Computed properties of SnGeMo2O8 (Imm2)

SnGeMo2O8 was derived from SnMoO4 (I41md; itself a constructed crystal) by replacing 50% of the Sn by Ge in an ordered pattern.

Method
The geometry is from r2SCAN (our DFT code, 500 eV cutoff) under symmetry constraints. Single-point runs followed with PBEsol+SOC (VASP). Values from PBEsol (our DFT code) follow a separate relaxation.

Computing times, on virtual CPUs of a shared AMD EPYC server
Method | k-points | One run
r2SCAN (our DFT code) | 7×7×7 | 3.6 min on 1 CPU
PBEsol (our DFT code) | 7×7×7 | 1.9 min on 1 CPU
PBEsol+SOC (VASP) | 7×7×7 | not given
SCAN (VASP) | 7×7×7 | not given
TASK (VASP) | 7×7×7 | not given
HSE06 (our DFT code) | 7×7×7 | 1.9 min on 12 CPUs
One run is the wall time to compute the 12-atom cell from scratch, at fixed geometry with those k-points, plus any analysis of its bands, orbitals and charges, which differs between methods.

r2SCAN tends to overstate a metal's moments. r2SCAN often misses the gap of magnetic compounds like this one. Bulk SnGeMo2O8 was computed with parallel spins. At its relaxed geometry under PBEsol, the lower of two antiparallel starts ends about 20 meV per magnetic atom lower, so the moment, gap and stability given are not the ground state's.

Properties
Property | r2SCAN | PBEsol | PBEsol+SOC
Formation energy (eV/atom) | −1.893 | −1.742 | n/a
Spin moment per atom (μB) | 0.33 | 0.29 | 0.31
Volume per atom (Å³) | 11.07 | 11.05 | n/a
Bulk modulus (GPa) | n/a | 222 | n/a

It has no band gap in r2SCAN, and the states at the Fermi level are mainly Mo d. PBEsol+DMFT in the program w2dynamics has no result, as it moved more charge than its fixed density allows.

Stability
At 0 K, r2SCAN finds no imaginary vibration at the zone centre. Its r2SCAN energy of mixing from SnMoO4 and GeMoO4 in the I41md structure is +7 meV/atom.

Structure
data_SnGeMo2O8
_symmetry_space_group_name_H-M 'Imm2'
_symmetry_Int_Tables_number 44
_cell_length_a 6.519
_cell_length_b 6.527
_cell_length_c 6.243
_cell_angle_alpha 90
_cell_angle_beta 90
_cell_angle_gamma 90
loop_
_atom_site_label
_atom_site_fract_x
_atom_site_fract_y
_atom_site_fract_z
O1 0.1862 0 0.0149
O2 0 0.2946 0.2489
O3 0.1903 0 0.4882
O4 0 0.3 0.7534
Mo1 0 0 0.7486
Mo2 0.5 0 0.497
Ge1 0 0 0.2487
Sn1 0 0.5 0.4972